Relaxed structures from a DFT study of benzotriazole adsorbed on amorphous Si2N2O with 1.7 NH2, 3.4 OH and 3.4 NH per nm²

They can include metastable forms and reference structures, such as a clean host or a free molecule. Learned potentials proposed many of the starting structures, and made any amorphous part.

A slab (C6H29N41O18Si35), relaxed in r2SCAN+rVV10 with the first 43 atoms held:
129
Lattice="10.922 0 0 0.0679 10.7905 0 0 0 33" pbc="T T F"
H 0.708 9.594 5
H 10.115 7.177 5.79
N 0.896 10.101 5.853
H 7.609 5.787 5.981
H 4.85 7.588 6.139
H 3.106 3.447 6.18
H 0.412 4.178 6.151
H 6.426 8.573 6.28
H 3.903 5.499 6.486
H 7.761 3.693 6.649
O 9.733 1.228 6.785
H 4.053 0.94 6.923
N 7.094 8.241 6.956
Si 10.594 10.637 6.956
N 2.712 3.195 7.079
Si 4.576 6.609 7.206
Si 7.427 6.565 7.23
Si 10.137 7.73 7.165
N 9.49 9.339 7.226
N 7.232 0.273 7.261
Si 1.631 9.395 7.302
H 3.095 9.39 7.338
N 7.762 3.068 7.436
Si 1.142 3.917 7.402
H 6.286 0.528 7.525
Si 8.35 1.5 7.583
N 0.922 7.84 7.628
Si 3.59 1.934 7.909
Si 7.85 9.495 7.861
N 6.018 6.035 8.082
N 8.939 6.819 8.06
N 0.775 10.541 8.269
N 3.588 7.161 8.469
O 0.424 2.97 8.571
N 1.164 5.246 8.554
Si 1.85 6.815 8.665
O 4.874 2.335 8.835
O 2.588 1.441 9.069
Si 8.107 3.356 9.133
N 8.503 1.684 9.304
N 9.365 4.446 9.44
Si 9.002 6.091 9.548
Si 0.161 4.258 9.594
Si 1.456 0.442 9.607
N 7.654 9.66 9.618
Si 6.16 5.466 9.728
N 6.686 3.829 9.955
Si 3.832 7.184 10.19
Si 7.766 0.54 10.262
Si 5.565 2.565 10.292
O 10.333 6.611 10.291
N 2.101 7.261 10.346
O 2.446 10.037 10.272
N 7.522 6.311 10.383
O 4.798 5.9 10.501
N 0.424 1.043 10.877
N 6.266 1.11 10.979
O 4.383 8.382 11.147
Si 1.801 8.784 11.069
N 0.129 9.111 11.076
O 4.593 3.367 11.294
N 0.427 4.02 11.317
Si 7.959 9.216 11.332
N 8.797 10.732 11.546
Si 10.422 7.641 11.554
Si 10.467 10.619 11.685
Si 0.831 2.415 11.861
Si 8.005 6.41 12.02
N 8.822 7.914 11.98
N 2.448 2.218 12.317
N 6.637 9.341 12.441
Si 5.917 0.193 12.474
Si 3.67 3.368 12.594
Si 10.756 5.07 12.7
N 8.989 5.151 12.742
N 0.366 6.737 12.696
N 2.297 8.688 12.722
Si 3.97 8.989 12.665
N 4.303 10.691 12.773
O 3.167 4.816 13.095
O 10.882 2.158 13.246
N 6.872 6.439 13.278
O 10.747 10.485 13.31
Si 3.233 1.137 13.442
O 6.593 1.031 13.716
Si 6.427 8.075 13.686
Si 1.366 7.674 13.779
N 4.36 2.434 13.88
O 6.766 3.751 13.945
N 4.765 8.197 13.941
Si 7.732 5.053 13.974
Si 0.331 0.905 14.24
N 0.602 4.575 14.156
Si 5.997 2.381 14.414
H 4.225 7.457 14.389
H 0.341 3.674 14.526
Si 2.247 5.015 14.461
H 10.817 9.14 14.481
N 2.001 0.747 14.558
N 2.347 6.681 14.774
O 0.453 8.458 14.884
O 7.293 8.443 15.054
H 7.872 7.727 15.348
H 2.254 0.275 15.432
H 3.325 3.367 15.443
N 8.348 5.323 15.544
H 9.508 0.964 15.621
H 9.339 5.53 15.59
O 10.469 1.004 15.653
O 2.822 4.153 15.713
H 2.233 6.923 15.755
N 6.248 2.252 16.096
H 8.111 4.661 16.27
H 6.228 9.187 16.347
H 5.79 1.45 16.519
H 6.043 3.073 16.648
N 4.606 10.42 16.561
N 5.32 9.308 16.805
N 3.375 10.232 16.925
C 4.517 8.331 17.294
C 3.257 8.947 17.39
H 5.694 6.522 17.544
C 4.724 6.995 17.641
C 2.147 8.242 17.865
H 1.174 8.712 17.923
C 3.618 6.308 18.1
C 2.352 6.921 18.217
H 3.712 5.261 18.357
H 1.52 6.328 18.576

A slab (C6H29N41O18Si35), relaxed in r2SCAN+rVV10 with the first 43 atoms held:
129
Lattice="10.922 0 0 0.0679 10.7905 0 0 0 33" pbc="T T F"
H 0.708 9.594 5
H 10.115 7.177 5.79
N 0.896 10.101 5.853
H 7.609 5.787 5.981
H 4.85 7.588 6.139
H 3.106 3.447 6.18
H 0.412 4.178 6.151
H 6.426 8.573 6.28
H 3.903 5.499 6.486
H 7.761 3.693 6.649
O 9.733 1.228 6.785
H 4.053 0.94 6.923
N 7.094 8.241 6.956
Si 10.594 10.637 6.956
N 2.712 3.195 7.079
Si 4.576 6.609 7.206
Si 7.427 6.565 7.23
Si 10.137 7.73 7.165
N 9.49 9.339 7.226
N 7.232 0.273 7.261
Si 1.631 9.395 7.302
H 3.095 9.39 7.338
N 7.762 3.068 7.436
Si 1.142 3.917 7.402
H 6.286 0.528 7.525
Si 8.35 1.5 7.583
N 0.922 7.84 7.628
Si 3.59 1.934 7.909
Si 7.85 9.495 7.861
N 6.018 6.035 8.082
N 8.939 6.819 8.06
N 0.775 10.541 8.269
N 3.588 7.161 8.469
O 0.424 2.97 8.571
N 1.164 5.246 8.554
Si 1.85 6.815 8.665
O 4.874 2.335 8.835
O 2.588 1.441 9.069
Si 8.107 3.356 9.133
N 8.503 1.684 9.304
N 9.365 4.446 9.44
Si 9.002 6.091 9.548
Si 0.161 4.258 9.594
Si 1.458 0.441 9.608
N 7.652 9.663 9.614
Si 6.164 5.466 9.729
N 6.686 3.828 9.954
Si 3.832 7.173 10.187
Si 7.764 0.541 10.261
Si 5.564 2.567 10.291
O 10.336 6.611 10.287
N 2.102 7.256 10.347
O 2.451 10.036 10.273
N 7.523 6.312 10.386
O 4.797 5.891 10.499
N 0.432 1.043 10.882
N 6.262 1.11 10.978
O 4.39 8.366 11.148
Si 1.8 8.781 11.063
N 0.132 9.11 11.068
O 4.585 3.362 11.291
N 0.419 4.02 11.321
Si 7.957 9.215 11.323
Si 10.422 7.641 11.549
N 8.798 10.732 11.541
Si 10.468 10.617 11.679
Si 0.831 2.419 11.869
Si 8.007 6.419 12.027
N 8.825 7.921 11.973
N 2.45 2.222 12.336
N 6.627 9.336 12.418
Si 5.923 0.184 12.467
Si 3.684 3.366 12.605
Si 10.733 5.071 12.714
N 0.361 6.739 12.697
N 2.302 8.675 12.717
Si 3.973 8.979 12.651
N 8.975 5.162 12.759
N 4.308 10.676 12.79
O 3.189 4.816 13.109
O 10.882 2.147 13.252
N 6.862 6.472 13.273
O 10.749 10.469 13.303
Si 3.245 1.137 13.442
O 6.599 0.995 13.722
O 6.775 3.716 13.747
Si 6.452 8.102 13.708
Si 1.365 7.664 13.772
N 4.382 2.419 13.883
Si 7.665 5.062 13.969
N 4.753 8.186 13.958
N 0.615 4.561 14.141
Si 0.324 0.888 14.231
H 4.273 7.329 14.242
Si 6.046 2.39 14.368
Si 2.246 5.001 14.462
H 10.773 9.085 14.522
N 2.005 0.728 14.55
H 0.316 3.701 14.571
N 2.349 6.675 14.776
O 0.49 8.464 14.899
O 7.317 8.449 15.039
H 2.215 0.201 15.39
H 3.374 3.402 15.482
H 9.523 0.919 15.646
N 8.012 5.244 15.61
H 4.403 8.994 15.551
H 6.962 9.134 15.638
O 10.484 0.968 15.657
O 2.811 4.154 15.725
H 2.192 6.89 15.755
H 8.403 6.126 15.913
N 6.418 2.396 16.02
H 8.375 4.467 16.142
N 4.47 9.535 16.439
H 6.329 3.267 16.522
H 6.238 1.608 16.628
H 1.581 9.195 16.776
N 5.685 10.019 16.757
C 3.548 9.959 17.341
C 2.168 9.782 17.474
N 5.607 10.738 17.832
C 4.298 10.744 18.239
C 1.576 10.438 18.536
H 0.505 10.352 18.67
C 3.612 0.598 19.314
C 2.248 0.435 19.442
H 4.186 1.202 20.004
H 1.726 0.928 20.252

A slab (C6H29N41O18Si35), relaxed in r2SCAN+rVV10 with the first 43 atoms held:
129
Lattice="10.922 0 0 0.0679 10.7905 0 0 0 33" pbc="T T F"
H 0.708 9.594 5
H 10.115 7.177 5.79
N 0.896 10.101 5.853
H 7.609 5.787 5.981
H 4.85 7.588 6.139
H 3.106 3.447 6.18
H 0.412 4.178 6.151
H 6.426 8.573 6.28
H 3.903 5.499 6.486
H 7.761 3.693 6.649
O 9.733 1.228 6.785
H 4.053 0.94 6.923
N 7.094 8.241 6.956
Si 10.594 10.637 6.956
N 2.712 3.195 7.079
Si 4.576 6.609 7.206
Si 7.427 6.565 7.23
Si 10.137 7.73 7.165
N 9.49 9.339 7.226
N 7.232 0.273 7.261
Si 1.631 9.395 7.302
H 3.095 9.39 7.338
N 7.762 3.068 7.436
Si 1.142 3.917 7.402
H 6.286 0.528 7.525
Si 8.35 1.5 7.583
N 0.922 7.84 7.628
Si 3.59 1.934 7.909
Si 7.85 9.495 7.861
N 6.018 6.035 8.082
N 8.939 6.819 8.06
N 0.775 10.541 8.269
N 3.588 7.161 8.469
O 0.424 2.97 8.571
N 1.164 5.246 8.554
Si 1.85 6.815 8.665
O 4.874 2.335 8.835
O 2.588 1.441 9.069
Si 8.107 3.356 9.133
N 8.503 1.684 9.304
N 9.365 4.446 9.44
Si 9.002 6.091 9.548
Si 0.161 4.258 9.594
Si 1.458 0.441 9.608
N 7.649 9.658 9.611
Si 6.164 5.466 9.729
N 6.687 3.829 9.953
Si 3.833 7.171 10.186
Si 7.763 0.537 10.253
Si 5.569 2.565 10.289
O 10.336 6.605 10.294
N 2.102 7.253 10.348
O 2.451 10.034 10.265
N 7.524 6.311 10.389
O 4.795 5.887 10.497
N 0.435 1.041 10.892
N 6.267 1.11 10.97
O 4.391 8.371 11.132
Si 1.805 8.781 11.06
N 0.134 9.109 11.062
O 4.595 3.359 11.294
N 0.414 4.021 11.326
Si 7.952 9.213 11.323
N 8.794 10.73 11.533
Si 10.423 7.644 11.55
Si 10.46 10.61 11.673
Si 0.831 2.421 11.872
Si 8.005 6.423 12.031
N 8.826 7.923 11.972
N 2.45 2.241 12.337
N 6.628 9.334 12.422
Si 5.925 0.181 12.456
Si 3.688 3.374 12.602
Si 3.987 8.979 12.644
Si 10.735 5.08 12.718
N 0.357 6.752 12.711
N 2.309 8.683 12.712
N 4.308 10.685 12.738
N 8.977 5.165 12.765
O 3.195 4.823 13.103
O 10.909 2.139 13.276
N 6.867 6.473 13.283
O 10.703 10.452 13.303
Si 3.251 1.127 13.404
O 6.59 1 13.713
Si 6.432 8.104 13.723
O 6.795 3.71 13.778
Si 1.384 7.67 13.772
N 4.371 2.419 13.884
N 4.756 8.214 13.946
Si 7.669 5.069 13.973
N 0.616 4.569 14.147
Si 0.331 0.851 14.215
Si 6.034 2.387 14.368
H 4.228 7.457 14.378
N 2.017 0.603 14.483
H 0.346 3.676 14.527
Si 2.253 5.007 14.455
H 10.775 9.058 14.558
N 2.363 6.673 14.767
O 0.555 8.501 14.92
H 2.233 10.471 14.882
O 7.306 8.44 15.06
H 3.422 3.412 15.404
N 8.023 5.265 15.623
H 9.568 0.906 15.67
O 10.53 0.942 15.666
O 2.814 4.114 15.697
H 2.244 6.916 15.746
H 6.866 9.056 15.678
H 8.432 6.156 15.875
N 6.375 2.379 16.034
H 8.486 4.51 16.11
H 6.391 3.273 16.503
H 5.919 1.673 16.597
N 4.694 10.672 16.739
N 5.434 9.616 16.83
H 2.652 0.273 17.045
N 3.442 10.361 17.128
H 5.972 6.849 17.281
C 4.659 8.571 17.268
C 4.976 7.226 17.479
C 3.352 9.048 17.467
C 3.953 6.407 17.91
C 2.313 8.224 17.904
H 1.303 8.589 18.031
H 4.136 5.351 18.06
C 2.648 6.901 18.127
H 1.879 6.21 18.452

A slab (C6H29N41O18Si35), relaxed in r2SCAN+rVV10 with the first 43 atoms held:
129
Lattice="10.922 0 0 0.0679 10.7905 0 0 0 33" pbc="T T F"
H 0.708 9.594 5
H 10.115 7.177 5.79
N 0.896 10.101 5.853
H 7.609 5.787 5.981
H 4.85 7.588 6.139
H 3.106 3.447 6.18
H 0.412 4.178 6.151
H 6.426 8.573 6.28
H 3.903 5.499 6.486
H 7.761 3.693 6.649
O 9.733 1.228 6.785
H 4.053 0.94 6.923
N 7.094 8.241 6.956
Si 10.594 10.637 6.956
N 2.712 3.195 7.079
Si 4.576 6.609 7.206
Si 7.427 6.565 7.23
Si 10.137 7.73 7.165
N 9.49 9.339 7.226
N 7.232 0.273 7.261
Si 1.631 9.395 7.302
H 3.095 9.39 7.338
N 7.762 3.068 7.436
Si 1.142 3.917 7.402
H 6.286 0.528 7.525
Si 8.35 1.5 7.583
N 0.922 7.84 7.628
Si 3.59 1.934 7.909
Si 7.85 9.495 7.861
N 6.018 6.035 8.082
N 8.939 6.819 8.06
N 0.775 10.541 8.269
N 3.588 7.161 8.469
O 0.424 2.97 8.571
N 1.164 5.246 8.554
Si 1.85 6.815 8.665
O 4.874 2.335 8.835
O 2.588 1.441 9.069
Si 8.107 3.356 9.133
N 8.503 1.684 9.304
N 9.365 4.446 9.44
Si 9.002 6.091 9.548
Si 0.161 4.258 9.594
Si 1.452 0.444 9.612
N 7.652 9.661 9.617
Si 6.157 5.462 9.723
N 6.686 3.828 9.954
Si 3.832 7.179 10.188
Si 7.766 0.541 10.263
Si 5.565 2.567 10.293
O 10.33 6.616 10.295
N 2.1 7.262 10.346
O 2.44 10.037 10.276
N 7.52 6.311 10.367
O 4.793 5.892 10.494
N 0.42 1.038 10.893
N 6.27 1.115 10.984
O 4.394 8.37 11.146
Si 1.797 8.783 11.074
N 0.126 9.114 11.107
O 4.593 3.377 11.291
N 0.419 4.021 11.323
Si 7.956 9.213 11.328
N 8.791 10.73 11.548
Si 10.414 7.641 11.565
Si 10.458 10.622 11.714
Si 0.824 2.416 11.87
Si 7.993 6.403 12.001
N 8.81 7.908 11.98
N 2.449 2.229 12.296
N 6.638 9.333 12.441
Si 5.929 0.189 12.477
Si 3.663 3.381 12.586
Si 10.753 5.075 12.706
N 8.99 5.167 12.743
N 0.366 6.741 12.703
N 2.31 8.678 12.721
Si 3.982 8.985 12.658
N 4.313 10.686 12.747
O 3.158 4.824 13.102
N 6.807 6.392 13.205
O 10.907 2.159 13.272
O 10.693 10.498 13.35
Si 3.24 1.132 13.389
O 6.579 1.016 13.738
Si 6.423 8.038 13.655
O 6.844 3.675 13.833
Si 1.372 7.676 13.779
N 4.35 2.432 13.86
Si 7.704 5.042 13.931
N 4.77 8.21 13.956
N 0.591 4.582 14.166
Si 0.328 0.904 14.274
Si 5.978 2.401 14.385
H 4.228 7.461 14.388
N 2.025 0.676 14.485
H 0.329 3.681 14.538
Si 2.235 5.013 14.47
H 10.829 9.147 14.48
N 2.345 6.683 14.786
O 0.487 8.485 14.887
O 7.376 8.307 14.976
H 2.24 0.015 15.222
H 7.793 7.49 15.312
H 3.411 3.443 15.474
N 8.243 5.416 15.512
H 9.247 5.431 15.648
O 10.633 1.056 15.73
O 2.796 4.151 15.721
H 2.191 6.914 15.762
H 7.632 9.7 15.911
H 9.769 0.801 16.131
N 6.018 2.521 16.076
H 7.786 4.984 16.303
H 5.321 2.035 16.621
H 6.898 2.505 16.571
H 4.908 9.041 16.744
N 7.493 10.338 16.708
N 8.356 0.42 17.109
C 5.165 9.773 17.5
C 6.414 10.399 17.519
N 7.947 1.058 18.165
C 6.695 0.587 18.469
H 3.29 9.731 18.515
C 4.279 10.171 18.481
C 4.55 0.355 19.447
C 5.785 0.969 19.46
H 3.81 0.629 20.188
H 6.042 1.725 20.191
